Relaxed crystal structures

K2Pt4Si (I-4m2), relaxed in r2SCAN:
{"group": "I-4m2", "cell": {"a": 6.673, "c": 7.659}, "sites": [["K", "2a", 0, 0, 0], ["K", "2c", 0, 0.5, 0.25], ["Pt", "8i", 0.2968, 0, 0.3678], ["Si", "2b", 0, 0, 0.5]]}

Ba2Pt4Si (I-4m2), relaxed in r2SCAN:
{"group": "I-4m2", "cell": {"a": 6.707, "c": 7.767}, "sites": [["Ba", "2a", 0, 0, 0], ["Ba", "2c", 0, 0.5, 0.25], ["Pt", "8i", 0.2956, 0, 0.3658], ["Si", "2b", 0, 0, 0.5]]}

Sr2Pt4Si (I-4), relaxed in r2SCAN:
{"group": "I-4", "cell": {"a": 6.518, "c": 7.671}, "sites": [["Si", "2a", 0, 0, 0], ["Sr", "2b", 0, 0, 0.5], ["Sr", "2d", 0, 0.5, 0.75], ["Pt", "8g", 0.0644, 0.2997, 0.1323]]}

Ba4Pt7Si2 (R-3m), relaxed in r2SCAN:
{"group": "R-3m", "cell": {"a": 5.947, "c": 28.915}, "sites": [["Pt", "3a", 0, 0, 0], ["Pt", "18h", 0.1504, 0.3008, 0.0798], ["Si", "6c", 0, 0, 0.4592], ["Ba", "6c", 0, 0, 0.3149], ["Ba", "6c", 0, 0, 0.1896]]}

NaPtSi (P213), relaxed in r2SCAN:
{"group": "P2_13", "cell": {"a": 6.386}, "sites": [["Na", "4a", 0.1365, 0.1365, 0.1365], ["Pt", "4a", 0.407, 0.407, 0.407], ["Si", "4a", 0.8474, 0.8474, 0.8474]]}

Ba6Pt11Si3 (P3m1), no spin, relaxed in r2SCAN:
{"group": "P3m1", "cell": {"a": 5.788, "c": 15.852}, "sites": [["Pt", "1a", 0, 0, 0], ["Pt", "3d", 0.1543, 0.8457, 0.147], ["Si", "1b", "1/3", "2/3", 0.2388], ["Si", "1b", "1/3", "2/3", 0.3843], ["Pt", "3d", 0.5104, 0.4896, 0.4779], ["Pt", "1c", "2/3", "1/3", 0.6186], ["Si", "1c", "2/3", "1/3", 0.7599], ["Pt", "3d", 0.8457, 0.1543, 0.8513], ["Ba", "1c", "2/3", "1/3", 0.0355], ["Ba", "1c", "2/3", "1/3", 0.2678], ["Ba", "1a", 0, 0, 0.3591], ["Ba", "1a", 0, 0, 0.5973], ["Ba", "1b", "1/3", "2/3", 0.7181], ["Ba", "1b", "1/3", "2/3", 0.9595]]}

Ba2Pt4Si (R3m), relaxed in r2SCAN:
{"group": "R3m", "cell": {"a": 5.635, "c": 18.222}, "sites": [["Pt", "3a", 0, 0, 0], ["Si", "3a", 0, 0, 0.1227], ["Pt", "9b", 0.8256, 0.1744, 0.2084], ["Ba", "3a", 0, 0, 0.4255], ["Ba", "3a", 0, 0, 0.6439]]}
